Relaxed surfaces of RbCsAg2F2N2O6 (P-6m2)

Miller indices refer to the conventional cell with roughly a = 5.4 Å, c = 9.3 Å. A slab's termination, or an adsorbate's site, needn't be the most stable one. Unless it was free, the lattice is the bulk crystal's, which may come from another functional.

A (11-21) slab (8 Ag, 4 Cs, 8 F, 8 N, 24 O and 4 Rb atoms), relaxed in r2SCAN with the first 24 atoms held:
56
Lattice="9.4294 0 0 4.7147 9.6873 0 0 0 27.5377" pbc="T T F"
Ag 3.143 5.173 11.813
N 6.286 5.28 11.844
O 7.539 5.277 11.843
O 0.945 0.126 12.041
Rb 9.429 7.393 12.463
F 12.573 7.393 12.463
O 5.66 4.972 12.884
N 6.286 9.505 13.081
O 7.539 9.509 13.082
Ag 12.573 9.613 13.113
O 10.375 4.817 13.415
Cs 4.715 2.167 13.769
F 7.858 2.167 13.769
O 5.66 9.204 14.123
Ag 7.858 4.408 14.425
O 2.824 4.512 14.456
N 11.001 4.515 14.457
O 10.375 9.048 14.654
Rb 4.715 6.628 15.075
F 7.858 6.628 15.075
O 10.375 4.207 15.496
N 11.001 8.74 15.694
O 12.253 8.744 15.695
Ag 7.858 8.848 15.725
O 10.394 6.548 8.302
Cs 4.973 3.6 8.611
F 7.672 4.109 8.944
O 2.94 5.986 9.014
N 11.131 6.102 9.189
Ag 8.049 6.221 9.287
O 5.549 0.732 9.392
Rb 4.674 8.062 10.069
F 7.5 8.225 10.106
O 7.541 0.515 10.228
O 10.635 5.751 10.308
N 6.3 0.505 10.361
Ag 3.255 0.675 10.589
O 5.647 5.575 10.811
F 3.23 2.878 11.025
Cs 9.388 2.956 10.971
O 5.795 0.269 11.498
F 2.835 1.421 15.95
O 5.506 4.061 16.129
Cs 9.39 1.361 16.394
O 10.369 8.427 16.722
Ag 3.186 3.377 16.958
O 7.452 3.684 17.021
N 6.204 3.666 17.118
Rb 9.185 5.954 17.594
O 5.128 8.05 17.661
O 5.638 3.275 18.148
N 6.172 7.555 18.126
O 7.264 8.137 18.075
F 11.591 4.882 18.383
Ag 4.094 5.637 18.59
O 6.126 6.384 18.656

A (11-22) slab (10 Ag, 5 Cs, 10 F, 10 N, 30 O and 5 Rb atoms), relaxed in r2SCAN with the first 32 atoms held:
70
Lattice="9.4294 0 0 0 10.7737 0 0 0 29.8756" pbc="T T F"
Rb 0 5.272 12.589
F 3.143 5.272 12.589
Cs 4.715 10.659 12.589
F 7.858 10.659 12.589
O 5.66 7.722 12.767
O 0.945 2.542 12.888
N 6.286 7.171 13.701
O 7.539 7.174 13.703
Ag 7.858 1.9 13.769
N 1.572 1.997 13.826
O 2.824 1.994 13.824
Ag 3.143 7.268 13.758
O 5.66 6.626 14.639
O 0.945 1.446 14.76
Rb 4.715 3.896 14.938
F 7.858 3.896 14.938
Cs 0 9.283 14.938
F 3.143 9.283 14.938
O 0.945 6.347 15.116
O 5.66 1.166 15.237
Ag 3.143 0.525 16.118
N 1.572 5.796 16.05
O 2.824 5.799 16.052
Ag 7.858 5.892 16.107
N 6.286 0.621 16.175
O 7.539 0.618 16.173
O 0.945 5.251 16.988
O 5.66 0.07 17.109
Rb 0 2.521 17.287
F 3.143 2.521 17.287
Cs 4.715 7.908 17.287
F 7.858 7.908 17.287
O 0.566 5.06 8.098
O 2.667 5.033 8.649
N 1.49 4.818 8.929
Ag 8.111 4.918 9.315
O 1.161 4.341 10.063
Cs 0.35 1.084 10.208
O 6.168 3.878 10.166
Rb 4.632 6.308 10.445
O 0.786 8.838 10.36
F 7.449 6.597 10.69
F 3.003 1.235 10.796
O 2.803 8.433 11.06
N 1.573 8.427 11.24
N 6.519 3.338 11.25
Ag 3.124 3.327 11.419
O 7.737 3.109 11.457
Ag 7.977 8.625 11.563
O 5.667 3.039 12.109
O 1.099 8.001 12.338
O 1.099 10.565 17.538
O 5.667 4.753 17.766
Ag 7.977 9.941 18.312
O 7.737 4.683 18.419
Ag 3.124 4.466 18.456
N 6.519 4.454 18.625
N 1.573 10.139 18.635
O 2.803 10.133 18.816
F 3.003 6.558 19.079
F 7.449 1.195 19.186
Rb 4.632 1.484 19.43
O 0.786 9.728 19.516
O 6.168 3.915 19.71
Cs 0.35 6.709 19.667
O 1.161 3.451 19.813
Ag 8.111 2.875 20.56
N 1.49 2.975 20.946
O 2.667 2.76 21.226
O 0.566 2.733 21.777

A (0001) slab (4 Ag, 2 Cs, 4 F, 4 N, 12 O and 2 Rb atoms), relaxed in r2SCAN with the first 14 atoms held:
28
Lattice="5.4441 0 0 -2.722 4.7147 0 0 0 32.6386" pbc="T T F"
O 1.638 0.945 12.708
O 3.807 0.945 12.708
N 2.722 1.572 12.704
O 2.722 2.824 12.708
Ag 0 3.143 12.816
Cs 0 0 15.152
F 0 3.143 15.152
Ag 0 3.143 17.487
O 1.638 0.945 17.595
O 3.807 0.945 17.595
N 2.722 1.572 17.599
O 2.722 2.824 17.595
Rb 0 0 19.8
F 0 3.143 19.8
O 3.605 0.683 8.076
O 1.51 1.265 8.085
N 2.725 1.579 8.077
O 3.061 2.788 8.07
Ag 0.004 3.152 8.246
Rb 0.001 0.002 10.408
F -0.017 3.134 10.54
O 1.632 0.946 22.032
O 3.801 0.939 22.024
N 2.719 1.569 22.024
O 2.722 2.822 22.023
Ag -0.004 3.141 22.096
F -0.007 3.138 24.364
Cs 2.715 4.709 24.458

A (11-23) slab (12 Ag, 6 Cs, 12 F, 12 N, 36 O and 6 Rb atoms), relaxed in r2SCAN with the first 32 atoms held:
84
Lattice="9.4294 0 0 4.7147 12.3741 0 0 0 29.1001" pbc="T T F"
O 0.945 0.655 12.28
F 3.143 3.392 12.505
Rb 9.429 3.392 12.505
O 10.375 6.129 12.73
Ag 12.573 12.232 13.024
O 5.66 5.764 13.145
N 6.286 12.316 13.098
O 7.539 12.314 13.095
Cs 4.715 8.681 13.527
F 7.858 8.681 13.527
O 5.66 11.598 13.91
N 6.286 5.046 13.957
O 7.539 5.049 13.96
Ag 3.143 5.13 14.031
O 10.375 11.233 14.325
Rb 4.715 1.596 14.55
F 7.858 1.596 14.55
O 5.66 4.333 14.775
Ag 7.858 10.436 15.069
N 11.001 10.52 15.143
O 12.253 10.517 15.14
O 10.375 3.968 15.19
F 3.143 6.885 15.573
Cs 9.429 6.885 15.573
N 1.572 3.25 16.003
O 2.824 3.252 16.005
O 10.375 9.802 15.955
Ag 7.858 3.334 16.077
O 5.66 9.437 16.371
Rb 4.715 12.174 16.595
F 7.858 12.174 16.595
O 10.375 2.537 16.82
O 9.67 3.766 7.948
O 2.327 3.926 8.527
Rb 9.823 6.633 8.612
N 10.636 3.462 8.731
O 5.751 9.106 8.913
F 2.955 7.026 8.992
Ag 7.82 3.392 9.208
Cs 5.032 12.02 9.372
O 7.695 8.37 9.542
O 10.396 2.703 9.706
N 6.454 8.435 9.687
F 7.716 12.262 9.867
O 5.901 2.573 10.141
Ag 12.754 8.804 10.104
Rb 4.334 5.141 10.385
F 8.398 5.178 10.509
O 5.91 7.811 10.65
O 7.589 1.477 10.959
N 6.358 1.728 10.969
Ag 3.093 1.755 10.987
O 10.397 7.721 11.265
Cs 9.339 10.522 11.354
F 12.704 10.571 11.373
O 5.6 1.165 11.771
Ag 7.874 6.935 11.971
N 11.01 6.929 12.01
O 2.834 6.932 12.051
Ag 12.517 8.62 17.137
N 6.309 8.79 17.213
O 7.568 8.864 17.232
O 5.688 1.917 17.507
F 7.815 5.087 17.603
Cs 4.628 5.089 17.758
O 5.734 8.045 18.045
Ag 3.13 1.445 18.119
O 7.757 1.76 18.148
F 12.282 10.679 18.162
N 6.54 1.494 18.31
O 10.401 7.904 18.427
Rb 9.478 10.768 18.494
Ag 7.833 6.997 18.842
F 3.044 3.323 19.214
O 1.167 0.238 19.301
O 6.19 0.787 19.296
N 10.7 7.074 19.334
O 11.86 6.726 19.528
Cs 9.823 3.495 19.75
Ag 12.827 11.997 19.939
O 9.752 6.589 20.036
N 6.202 11.822 20.245
O 7.366 11.457 20.402
O 5.285 11.421 21.02
